Relaxed structures from a DFT study of C at the coincidence interface of Rh(111) with N-terminated wurtzite AlN(000-1)

They can include metastable forms and reference structures, such as a clean host or a free molecule. Learned potentials proposed many of the starting structures, and made any amorphous part.

A periodic cell (Al36CN36Rh84), relaxed in r2SCAN with the first 30 atoms held:
157
Lattice="8.0621 4.6547 0 -8.0621 4.6547 0 0 0 25.6194" pbc="T T T"
N -0.891 1.541 21.264
N -3.59 3.099 21.264
N 1.785 3.099 21.264
N -6.266 4.657 21.264
N -0.891 4.657 21.264
N 4.484 4.657 21.264
N -3.579 6.196 21.264
N 1.796 6.196 21.264
N -0.902 7.754 21.264
Al -2.676 1.566 21.894
Al 2.699 1.566 21.894
Al -0.02 3.099 21.894
Al 5.354 3.098 21.894
Al -2.676 4.632 21.894
Al 2.699 4.632 21.894
Al 0.011 6.221 21.894
Al 2.667 7.753 21.894
Al 0.012 9.287 21.894
Rh -1.791 3.099 24.238
Rh 3.584 3.099 24.238
Rh 0.897 7.754 24.238
Rh -0.451 0.773 24.287
Rh -4.474 3.101 24.287
Rh 0.9 3.101 24.287
Rh -5.821 5.422 24.287
Rh -3.138 5.429 24.287
Rh -0.447 5.422 24.287
Rh 2.237 5.428 24.287
Rh 4.928 5.422 24.287
Rh -1.787 7.756 24.287
Rh -3.123 2.304 0.84
Rh -0.442 2.34 0.84
Rh 2.25 2.306 0.84
Rh -7.186 4.647 0.84
Rh -1.812 4.646 0.837
Rh 3.562 4.645 0.839
Rh -3.129 6.995 0.838
Rh -0.434 6.961 0.839
Rh 2.247 6.995 0.84
Rh -4.48 4.648 0.85
Rh 0.895 4.65 0.852
Rh 6.271 4.647 0.852
Rh -1.785 1.545 3.025
Rh 0.894 1.545 3.02
Rh -5.827 3.877 3.025
Rh -3.137 3.864 3.019
Rh -0.45 3.876 3.023
Rh 2.236 3.869 3.025
Rh 4.923 3.88 3.024
Rh -4.476 6.202 3.018
Rh -1.788 6.203 3.01
Rh 0.904 6.201 3.025
Rh 3.582 6.199 3.019
Rh -0.45 8.523 3.026
Rh -0.446 0.768 5.221
Rh -4.476 3.089 5.217
Rh -1.795 3.087 5.21
Rh 0.89 3.097 5.223
Rh 3.573 3.096 5.211
Rh -5.827 5.431 5.217
Rh -3.133 5.423 5.172
Rh -0.443 5.433 5.211
Rh 2.24 5.423 5.22
Rh 4.925 5.418 5.222
Rh -1.783 7.749 5.214
Rh 0.901 7.754 5.221
Rh -3.138 2.281 7.404
Rh -0.452 2.302 7.423
Rh 2.203 2.345 7.408
Rh -4.541 4.609 7.381
Rh -1.718 4.605 7.364
Rh 6.279 4.649 7.441
Rh -7.167 4.655 7.427
Rh 0.904 4.655 7.439
Rh 3.579 4.65 7.426
Rh -3.137 7.045 7.364
Rh -0.42 6.998 7.405
Rh 2.242 6.959 7.423
C -3.115 5.418 8.526
Rh -1.753 1.536 9.621
Rh 0.89 1.537 9.642
Rh -5.87 3.879 9.637
Rh -0.426 3.879 9.641
Rh 2.223 3.86 9.619
Rh 4.915 3.937 9.648
Rh 0.927 6.188 9.621
Rh 3.567 6.196 9.641
Rh -0.469 8.517 9.619
Rh -3.153 3.772 9.683
Rh -4.517 6.231 9.68
Rh -1.729 6.231 9.704
Rh -1.774 3.089 11.743
Rh 3.577 3.103 11.744
Rh 0.886 7.744 11.729
Rh -0.391 0.665 11.84
Rh -4.609 3.099 11.844
Rh 0.79 3.09 11.831
Rh 2.295 5.326 11.838
Rh -0.388 5.515 11.847
Rh 4.983 5.527 11.831
Rh -1.919 7.752 11.846
Rh -3.072 5.309 11.892
Rh -5.769 5.517 11.85
N 0.013 3.099 13.847
N -0.012 0.015 13.854
N -5.357 3.097 13.861
N -2.703 4.673 13.884
N 2.676 4.668 13.851
N -5.394 6.185 13.86
N -0.013 6.186 13.855
N 5.359 6.19 13.851
N -2.669 7.757 13.864
Al -0.904 1.553 14.389
Al -3.58 3.1 14.399
Al 1.791 3.101 14.39
Al -6.278 4.642 14.398
Al -0.901 4.646 14.397
Al 4.474 4.649 14.392
Al -3.595 6.215 14.402
Al 1.786 6.207 14.391
Al -0.891 7.756 14.394
N -0.902 1.555 16.296
N -3.579 3.099 16.303
N 1.794 3.101 16.296
N -6.276 4.645 16.301
N -0.9 4.645 16.3
N 4.473 4.647 16.297
N -3.591 6.212 16.304
N 1.786 6.208 16.297
N -0.89 7.755 16.299
Al 0 3.099 16.881
Al -2.691 4.655 16.88
Al 2.684 4.654 16.879
Al 8.058 4.654 16.88
Al -5.38 6.202 16.881
Al -0.003 6.201 16.881
Al 5.372 6.201 16.881
Al -2.687 7.757 16.881
Al 2.687 7.753 16.881
N -0.001 3.099 18.779
N -2.688 4.652 18.779
N 2.686 4.651 18.778
N -5.377 6.203 18.779
N -0.001 6.203 18.779
N 5.374 6.203 18.779
N -2.688 7.755 18.779
N 2.686 7.754 18.779
N -0.001 9.306 18.779
Al -0.896 1.546 19.364
Al -3.586 3.1 19.363
Al 1.788 3.1 19.363
Al -6.271 4.653 19.363
Al -0.896 4.653 19.363
Al 4.479 4.653 19.363
Al -3.583 6.201 19.362
Al 1.792 6.201 19.363
Al -0.898 7.755 19.363

A periodic cell (Al36N36Rh84), relaxed in r2SCAN with the first 30 atoms held:
156
Lattice="8.0621 4.6547 0 -8.0621 4.6547 0 0 0 25.6194" pbc="T T T"
N -0.891 1.541 21.264
N -3.59 3.099 21.264
N 1.785 3.099 21.264
N -6.266 4.657 21.264
N -0.891 4.657 21.264
N 4.484 4.657 21.264
N -3.579 6.196 21.264
N 1.796 6.196 21.264
N -0.902 7.754 21.264
Al -2.676 1.566 21.894
Al 2.699 1.566 21.894
Al -0.02 3.099 21.894
Al 5.354 3.098 21.894
Al -2.676 4.632 21.894
Al 2.699 4.632 21.894
Al 0.011 6.221 21.894
Al 2.667 7.753 21.894
Al 0.012 9.287 21.894
Rh -1.791 3.099 24.238
Rh 3.584 3.099 24.238
Rh 0.897 7.754 24.238
Rh -0.451 0.773 24.287
Rh -4.474 3.101 24.287
Rh 0.9 3.101 24.287
Rh -5.821 5.422 24.287
Rh -3.138 5.429 24.287
Rh -0.447 5.422 24.287
Rh 2.237 5.428 24.287
Rh 4.928 5.422 24.287
Rh -1.787 7.756 24.287
Rh -3.121 2.308 0.845
Rh -0.439 2.342 0.845
Rh 2.254 2.308 0.844
Rh -7.185 4.648 0.845
Rh -1.81 4.648 0.845
Rh 3.565 4.648 0.845
Rh -3.126 6.997 0.845
Rh -0.434 6.962 0.845
Rh 2.248 6.997 0.845
Rh -4.477 4.65 0.857
Rh 0.897 4.651 0.857
Rh 6.272 4.65 0.857
Rh -1.782 1.549 3.034
Rh 0.9 1.549 3.028
Rh -5.822 3.881 3.034
Rh -3.133 3.871 3.034
Rh -0.447 3.881 3.034
Rh 2.242 3.871 3.034
Rh 4.928 3.881 3.034
Rh -4.469 6.204 3.034
Rh -1.788 6.204 3.028
Rh 0.905 6.204 3.034
Rh 3.587 6.204 3.028
Rh -0.446 8.526 3.034
Rh -0.442 0.774 5.231
Rh -4.475 3.1 5.232
Rh -1.787 3.101 5.23
Rh 0.9 3.1 5.232
Rh 3.587 3.101 5.23
Rh -5.819 5.429 5.231
Rh -3.129 5.428 5.231
Rh -0.445 5.429 5.231
Rh 2.246 5.429 5.231
Rh 4.93 5.429 5.231
Rh -1.787 7.755 5.232
Rh 0.9 7.755 5.23
Rh -3.134 2.331 7.423
Rh -0.444 2.32 7.422
Rh 2.241 2.331 7.423
Rh -7.155 4.655 7.422
Rh -4.473 4.654 7.438
Rh -1.78 4.655 7.423
Rh 0.902 4.654 7.437
Rh 3.594 4.654 7.422
Rh 6.276 4.654 7.438
Rh -3.131 6.975 7.422
Rh -0.447 6.985 7.423
Rh 2.244 6.975 7.422
Rh -1.756 1.547 9.616
Rh 0.901 1.55 9.634
Rh -5.828 3.905 9.614
Rh -3.148 3.854 9.616
Rh -0.454 3.905 9.615
Rh 2.227 3.854 9.616
Rh 4.921 3.905 9.615
Rh -4.444 6.201 9.617
Rh -1.786 6.205 9.634
Rh 0.931 6.201 9.616
Rh 3.589 6.205 9.634
Rh -0.46 8.509 9.616
Rh -1.788 3.103 11.715
Rh 3.586 3.102 11.715
Rh 0.899 7.757 11.715
Rh -0.385 0.673 11.815
Rh -4.592 3.101 11.814
Rh 0.782 3.1 11.814
Rh -3.073 5.328 11.815
Rh 2.303 5.328 11.814
Rh -5.759 5.531 11.815
Rh -0.385 5.53 11.815
Rh 4.99 5.531 11.815
Rh -1.905 7.756 11.814
N -0.005 0.014 13.835
N -5.351 3.097 13.835
N 0.023 3.097 13.835
N -2.693 4.668 13.834
N 2.682 4.668 13.834
N -5.384 6.184 13.836
N -0.009 6.184 13.836
N 5.366 6.184 13.836
N -2.664 7.752 13.835
Al -0.897 1.552 14.375
Al -3.574 3.099 14.376
Al 1.801 3.099 14.375
Al -6.27 4.644 14.376
Al -0.895 4.644 14.375
Al 4.48 4.644 14.376
Al -3.585 6.207 14.375
Al 1.79 6.207 14.375
Al -0.886 7.754 14.375
N -0.897 1.553 16.284
N -3.573 3.099 16.284
N 1.801 3.099 16.284
N -6.271 4.644 16.284
N -0.897 4.644 16.284
N 4.478 4.644 16.284
N -3.584 6.208 16.284
N 1.791 6.208 16.283
N -0.886 7.754 16.284
Al 0.005 3.099 16.869
Al -2.686 4.653 16.869
Al 2.689 4.653 16.869
Al -5.373 6.2 16.869
Al 0.001 6.199 16.868
Al 5.376 6.2 16.869
Al -2.682 7.753 16.869
Al 2.692 7.753 16.869
Al 0.001 9.307 16.869
N 0.002 3.099 18.771
N -2.685 4.65 18.771
N 2.69 4.65 18.771
N -5.373 6.202 18.771
N 0.002 6.202 18.771
N 5.377 6.202 18.771
N -2.685 7.753 18.771
N 2.689 7.754 18.771
N 0.002 9.305 18.771
Al -0.893 1.546 19.359
Al -3.583 3.099 19.359
Al 1.791 3.099 19.359
Al -6.268 4.652 19.359
Al -0.893 4.652 19.359
Al 4.482 4.652 19.359
Al -3.58 6.2 19.359
Al 1.794 6.2 19.359
Al -0.896 7.754 19.359

A slab (Al36N36Rh84, net moment 9.1 μB), relaxed in r2SCAN with the first 30 atoms held:
156
Lattice="8.0621 4.6547 0 -8.0621 4.6547 0 0 0 36.51" pbc="T T F"
N -0.891 1.541 13.892
N -3.589 3.099 13.892
N 1.785 3.099 13.892
N -6.266 4.657 13.892
N -0.891 4.657 13.892
N 4.484 4.657 13.892
N -3.579 6.196 13.892
N 1.796 6.196 13.892
N -0.902 7.754 13.892
Al -2.676 1.566 14.522
Al 2.699 1.566 14.522
Al -0.02 3.099 14.522
Al 5.354 3.099 14.522
Al -2.676 4.632 14.522
Al 2.699 4.632 14.522
Al 0.011 6.221 14.522
Al 2.667 7.753 14.522
Al 0.012 9.287 14.522
Rh -0.451 0.774 16.915
Rh -4.474 3.101 16.915
Rh -1.791 3.099 16.866
Rh 0.9 3.101 16.915
Rh 3.584 3.099 16.866
Rh -5.821 5.422 16.915
Rh -3.138 5.428 16.915
Rh -0.447 5.422 16.915
Rh 2.237 5.428 16.915
Rh 4.928 5.422 16.915
Rh -1.787 7.756 16.915
Rh 0.897 7.754 16.866
N 0 3.099 6.498
N -2.687 7.754 6.499
N 2.688 7.753 6.5
N -2.687 4.65 6.665
N 2.688 4.65 6.665
N -5.374 6.202 6.665
N 0.001 6.202 6.665
N 5.375 6.202 6.665
N 0 9.305 6.665
Al -0.858 1.612 6.997
Al -3.657 3.099 6.997
Al 1.717 3.099 6.997
Al -6.233 4.586 6.997
Al -0.858 4.586 6.997
Al 4.517 4.586 6.997
Al -3.545 6.266 6.997
Al 1.829 6.266 6.997
Al -0.97 7.754 6.996
N -0.9 1.537 8.942
N -3.571 3.099 8.942
N 1.804 3.099 8.941
N -6.275 4.661 8.942
N -0.9 4.66 8.943
N 4.475 4.66 8.942
N -3.588 6.192 8.942
N 1.787 6.192 8.942
N -0.883 7.754 8.941
Al 0.001 3.099 9.472
Al -2.686 4.65 9.5
Al 2.689 4.65 9.5
Al -5.373 6.202 9.5
Al 0.001 6.202 9.5
Al 5.376 6.202 9.5
Al -2.687 7.753 9.471
Al 2.688 7.754 9.471
Al 0.001 9.305 9.5
N 0 3.099 11.399
N -2.686 4.649 11.414
N 2.689 4.649 11.415
N -5.373 6.204 11.414
N 0.002 6.204 11.415
N 5.377 6.203 11.415
N -2.688 7.754 11.399
N 2.687 7.754 11.399
N 0.002 9.304 11.414
Al -0.893 1.547 11.975
Al -3.586 3.099 11.974
Al 1.789 3.099 11.975
Al -6.267 4.651 11.974
Al -0.893 4.651 11.974
Al 4.482 4.651 11.974
Al -3.58 6.201 11.974
Al 1.795 6.201 11.974
Al -0.899 7.754 11.975
Rh -3.124 2.306 19.093
Rh -0.442 2.341 19.093
Rh 2.251 2.306 19.093
Rh -7.187 4.647 19.093
Rh -4.48 4.649 19.105
Rh -1.812 4.647 19.093
Rh 0.895 4.649 19.105
Rh 3.562 4.647 19.093
Rh 6.27 4.649 19.105
Rh -3.129 6.996 19.093
Rh -0.436 6.961 19.093
Rh 2.246 6.996 19.093
Rh -1.785 1.546 21.281
Rh 0.894 1.546 21.276
Rh -5.829 3.88 21.281
Rh -3.14 3.866 21.281
Rh -0.454 3.88 21.281
Rh 2.235 3.866 21.281
Rh 4.921 3.88 21.281
Rh -4.473 6.201 21.281
Rh -1.794 6.201 21.276
Rh 0.902 6.201 21.281
Rh 3.581 6.201 21.276
Rh -0.453 8.521 21.281
Rh -0.45 0.771 23.478
Rh -4.48 3.097 23.478
Rh -1.793 3.097 23.478
Rh 0.894 3.097 23.478
Rh 3.581 3.097 23.478
Rh -5.826 5.425 23.478
Rh -3.137 5.425 23.478
Rh -0.451 5.425 23.478
Rh 2.238 5.425 23.478
Rh 4.924 5.425 23.478
Rh -1.793 7.752 23.478
Rh 0.894 7.752 23.478
Rh -3.137 2.322 25.683
Rh -0.45 2.321 25.683
Rh 2.237 2.322 25.683
Rh -7.167 4.649 25.683
Rh -4.481 4.649 25.683
Rh -1.793 4.649 25.683
Rh 0.894 4.649 25.683
Rh 3.582 4.649 25.683
Rh 6.269 4.649 25.683
Rh -3.137 6.976 25.683
Rh -0.45 6.977 25.683
Rh 2.238 6.976 25.683
Rh -1.794 1.546 27.862
Rh 0.894 1.546 27.863
Rh -5.824 3.873 27.862
Rh -3.137 3.874 27.862
Rh -0.449 3.873 27.862
Rh 2.238 3.874 27.862
Rh 4.925 3.873 27.862
Rh -4.481 6.201 27.862
Rh -1.793 6.201 27.863
Rh 0.894 6.201 27.862
Rh 3.581 6.201 27.863
Rh -0.449 8.528 27.862
Rh -0.452 0.769 30.015
Rh -4.483 3.096 30.015
Rh -1.796 3.096 30.015
Rh 0.891 3.096 30.015
Rh 3.579 3.096 30.015
Rh -5.827 5.424 30.015
Rh -3.14 5.423 30.015
Rh -0.452 5.424 30.015
Rh 2.235 5.423 30.015
Rh 4.922 5.424 30.015
Rh -1.796 7.751 30.015
Rh 0.891 7.751 30.015

A slab (Al36CN36Rh84, net moment 1.3 μB), relaxed in r2SCAN with the first 30 atoms held:
157
Lattice="8.0621 4.6547 0 -8.0621 4.6547 0 0 0 36.51" pbc="T T F"
N -0.891 1.541 13.892
N -3.589 3.099 13.892
N 1.785 3.099 13.892
N -6.266 4.657 13.892
N -0.891 4.657 13.892
N 4.484 4.657 13.892
N -3.578 6.196 13.892
N 1.796 6.196 13.892
N -0.902 7.754 13.892
Al -2.676 1.566 14.522
Al 2.699 1.566 14.522
Al -0.02 3.099 14.522
Al 5.354 3.098 14.522
Al -2.675 4.632 14.522
Al 2.699 4.632 14.522
Al 0.012 6.221 14.522
Al 2.667 7.753 14.522
Al 0.012 9.287 14.522
Rh -0.451 0.773 16.915
Rh -4.474 3.101 16.915
Rh -1.79 3.099 16.866
Rh 0.9 3.101 16.915
Rh 3.584 3.099 16.866
Rh -5.821 5.422 16.915
Rh -3.138 5.429 16.915
Rh -0.447 5.422 16.915
Rh 2.237 5.428 16.915
Rh 4.928 5.422 16.915
Rh -1.787 7.756 16.915
Rh 0.897 7.754 16.866
C -4.399 4.515 6.261
N -5.071 5.679 6.329
N -0.056 3.104 6.486
N -5.111 3.299 6.481
N -2.991 4.523 6.481
N 2.713 4.702 6.487
N -2.664 7.726 6.528
N 0.015 9.273 6.528
N 0.002 6.202 6.613
N 5.449 6.076 6.685
Al -0.789 1.508 6.939
Al 1.647 3.352 6.948
Al 4.462 4.539 6.939
Al -0.96 4.593 6.909
Al 1.875 6.23 6.909
Al -0.933 7.82 6.973
Al -6.405 4.617 7.09
Al -3.484 6.303 7.09
Al -3.456 2.881 7.248
N 1.801 3.085 8.849
N -0.901 1.54 8.944
N -0.944 4.671 8.858
N 4.49 4.653 8.944
N 1.8 6.255 8.858
N -0.89 7.745 8.949
N -6.253 4.656 8.965
N -3.594 6.19 8.965
N -3.563 3.067 9.062
Al -0.015 3.101 9.418
Al 2.695 4.666 9.419
Al 2.681 1.561 9.51
Al -5.38 3.105 9.543
Al -2.688 4.658 9.543
Al -0.002 6.209 9.455
Al -2.676 7.758 9.48
Al -0.007 9.298 9.48
Al 5.406 6.15 9.56
N 2.684 1.559 11.414
N 0 3.109 11.367
N -2.682 4.653 11.433
N 2.68 4.654 11.367
N 0.008 6.194 11.384
N -2.688 7.751 11.408
N 2.683 7.753 11.433
N 0.005 9.303 11.408
N 5.384 6.191 11.45
Al -0.88 1.548 11.973
Al -3.581 3.093 11.985
Al 1.783 3.112 11.966
Al 4.472 4.643 11.973
Al -6.274 4.658 11.983
Al -0.885 4.652 11.977
Al -3.582 6.207 11.983
Al 1.79 6.192 11.977
Al -0.895 7.75 11.964
Rh -3.124 2.306 19.093
Rh -0.442 2.34 19.093
Rh 2.25 2.306 19.093
Rh -7.188 4.647 19.093
Rh -4.48 4.649 19.105
Rh -1.813 4.647 19.093
Rh 0.894 4.649 19.105
Rh 3.562 4.647 19.093
Rh 6.269 4.649 19.105
Rh -3.13 6.995 19.093
Rh -0.437 6.96 19.093
Rh 2.245 6.995 19.093
Rh -1.786 1.546 21.281
Rh 0.893 1.546 21.276
Rh -5.83 3.879 21.281
Rh -3.141 3.865 21.281
Rh -0.455 3.879 21.281
Rh 2.234 3.865 21.281
Rh 4.92 3.879 21.281
Rh -4.474 6.2 21.281
Rh -1.795 6.2 21.276
Rh 0.901 6.2 21.281
Rh 3.58 6.2 21.276
Rh -0.454 8.52 21.281
Rh -0.451 0.77 23.478
Rh -4.482 3.096 23.478
Rh -1.795 3.096 23.478
Rh 0.893 3.096 23.478
Rh 3.58 3.096 23.478
Rh -5.827 5.424 23.478
Rh -3.138 5.425 23.478
Rh -0.452 5.424 23.478
Rh 2.236 5.425 23.478
Rh 4.922 5.424 23.478
Rh -1.794 7.751 23.478
Rh 0.893 7.751 23.478
Rh -3.139 2.321 25.683
Rh -0.451 2.32 25.683
Rh 2.236 2.321 25.683
Rh -7.169 4.648 25.683
Rh -4.482 4.648 25.683
Rh -1.794 4.648 25.683
Rh 0.892 4.648 25.683
Rh 3.581 4.648 25.683
Rh 6.267 4.648 25.683
Rh -3.138 6.975 25.683
Rh -0.451 6.976 25.683
Rh 2.236 6.975 25.683
Rh -1.795 1.545 27.862
Rh 0.893 1.545 27.862
Rh -5.826 3.872 27.862
Rh -3.138 3.873 27.862
Rh -0.451 3.872 27.862
Rh 2.236 3.873 27.862
Rh 4.924 3.872 27.862
Rh -4.483 6.2 27.862
Rh -1.795 6.199 27.862
Rh 0.892 6.2 27.862
Rh 3.58 6.2 27.862
Rh -0.451 8.527 27.862
Rh -0.454 0.767 30.015
Rh -4.485 3.095 30.015
Rh -1.798 3.095 30.015
Rh 0.89 3.095 30.015
Rh 3.577 3.095 30.015
Rh -5.829 5.422 30.015
Rh -3.141 5.422 30.015
Rh -0.454 5.422 30.015
Rh 2.234 5.422 30.015
Rh 4.921 5.422 30.015
Rh -1.798 7.75 30.015
Rh 0.89 7.749 30.015

A slab (Al36N36Rh84, net moment 9.1 μB), relaxed in r2SCAN with the first 30 atoms held:
156
Lattice="8.0621 4.6547 0 -8.0621 4.6547 0 0 0 36.51" pbc="T T F"
N -0.891 1.541 13.892
N -3.589 3.099 13.892
N 1.785 3.099 13.892
N -6.266 4.657 13.892
N -0.891 4.657 13.892
N 4.484 4.657 13.892
N -3.578 6.196 13.892
N 1.796 6.196 13.892
N -0.902 7.754 13.892
Al -2.676 1.566 14.522
Al 2.699 1.566 14.522
Al -0.02 3.099 14.522
Al 5.354 3.098 14.522
Al -2.675 4.632 14.522
Al 2.699 4.632 14.522
Al 0.012 6.221 14.522
Al 2.667 7.753 14.522
Al 0.012 9.287 14.522
Rh -0.451 0.773 16.915
Rh -4.474 3.101 16.915
Rh -1.79 3.099 16.866
Rh 0.9 3.101 16.915
Rh 3.584 3.099 16.866
Rh -5.821 5.422 16.915
Rh -3.138 5.429 16.915
Rh -0.447 5.422 16.915
Rh 2.237 5.428 16.915
Rh 4.928 5.422 16.915
Rh -1.787 7.756 16.915
Rh 0.897 7.754 16.866
N -2.686 4.651 6.497
N 2.688 4.651 6.497
N 0.001 9.305 6.497
N 0.001 3.099 6.665
N -5.374 6.202 6.665
N 0.001 6.202 6.666
N 5.376 6.202 6.665
N -2.686 7.754 6.665
N 2.688 7.754 6.665
Al -0.857 1.482 6.997
Al -3.545 3.164 6.997
Al 1.83 3.164 6.997
Al -6.345 4.651 6.997
Al -0.97 4.651 6.996
Al 4.405 4.651 6.997
Al -3.545 6.137 6.997
Al 1.83 6.137 6.997
Al -0.857 7.819 6.997
N -0.9 1.557 8.941
N -3.588 3.089 8.941
N 1.786 3.089 8.942
N -6.258 4.651 8.941
N -0.883 4.651 8.941
N 4.492 4.651 8.941
N -3.588 6.212 8.941
N 1.787 6.212 8.941
N -0.901 7.744 8.941
Al 0 3.099 9.5
Al -2.686 4.65 9.47
Al 2.689 4.65 9.47
Al -5.373 6.203 9.5
Al 0.001 6.203 9.5
Al 5.376 6.203 9.5
Al -2.687 7.754 9.5
Al 2.688 7.754 9.5
Al 0.001 9.305 9.47
N 0 3.099 11.414
N -2.686 4.649 11.398
N 2.689 4.649 11.399
N -5.373 6.203 11.414
N 0.002 6.204 11.414
N 5.377 6.204 11.414
N -2.688 7.754 11.414
N 2.687 7.754 11.414
N 0.002 9.304 11.398
Al -0.893 1.544 11.974
Al -3.584 3.101 11.974
Al 1.791 3.101 11.974
Al -6.27 4.653 11.974
Al -0.895 4.653 11.974
Al 4.479 4.653 11.974
Al -3.58 6.198 11.974
Al 1.795 6.199 11.974
Al -0.896 7.755 11.974
Rh -3.124 2.306 19.093
Rh -0.442 2.341 19.093
Rh 2.25 2.306 19.093
Rh -7.188 4.647 19.093
Rh -4.48 4.649 19.105
Rh -1.813 4.647 19.093
Rh 0.894 4.649 19.105
Rh 3.562 4.647 19.093
Rh 6.269 4.649 19.105
Rh -3.129 6.995 19.093
Rh -0.437 6.96 19.093
Rh 2.245 6.995 19.093
Rh -1.786 1.546 21.281
Rh 0.893 1.546 21.276
Rh -5.83 3.879 21.281
Rh -3.141 3.865 21.281
Rh -0.455 3.879 21.281
Rh 2.234 3.865 21.281
Rh 4.92 3.879 21.281
Rh -4.474 6.2 21.281
Rh -1.795 6.2 21.276
Rh 0.901 6.2 21.281
Rh 3.58 6.2 21.276
Rh -0.454 8.52 21.281
Rh -0.451 0.77 23.478
Rh -4.482 3.096 23.478
Rh -1.795 3.096 23.478
Rh 0.893 3.096 23.478
Rh 3.58 3.096 23.478
Rh -5.827 5.424 23.478
Rh -3.138 5.425 23.478
Rh -0.452 5.424 23.478
Rh 2.236 5.425 23.478
Rh 4.922 5.424 23.478
Rh -1.794 7.751 23.478
Rh 0.893 7.751 23.478
Rh -3.139 2.321 25.683
Rh -0.451 2.32 25.683
Rh 2.236 2.321 25.683
Rh -7.169 4.648 25.683
Rh -4.482 4.648 25.683
Rh -1.794 4.648 25.683
Rh 0.893 4.648 25.683
Rh 3.581 4.648 25.683
Rh 6.267 4.648 25.683
Rh -3.138 6.975 25.682
Rh -0.451 6.976 25.683
Rh 2.236 6.975 25.682
Rh -1.795 1.545 27.862
Rh 0.893 1.545 27.862
Rh -5.826 3.872 27.862
Rh -3.138 3.873 27.862
Rh -0.451 3.872 27.862
Rh 2.236 3.873 27.862
Rh 4.924 3.872 27.862
Rh -4.483 6.2 27.862
Rh -1.795 6.2 27.862
Rh 0.892 6.2 27.862
Rh 3.58 6.2 27.862
Rh -0.451 8.527 27.862
Rh -0.454 0.768 30.015
Rh -4.485 3.095 30.015
Rh -1.798 3.095 30.015
Rh 0.89 3.095 30.015
Rh 3.577 3.095 30.015
Rh -5.829 5.422 30.015
Rh -3.141 5.422 30.015
Rh -0.454 5.423 30.015
Rh 2.234 5.422 30.015
Rh 4.921 5.423 30.015
Rh -1.798 7.75 30.015
Rh 0.89 7.75 30.015
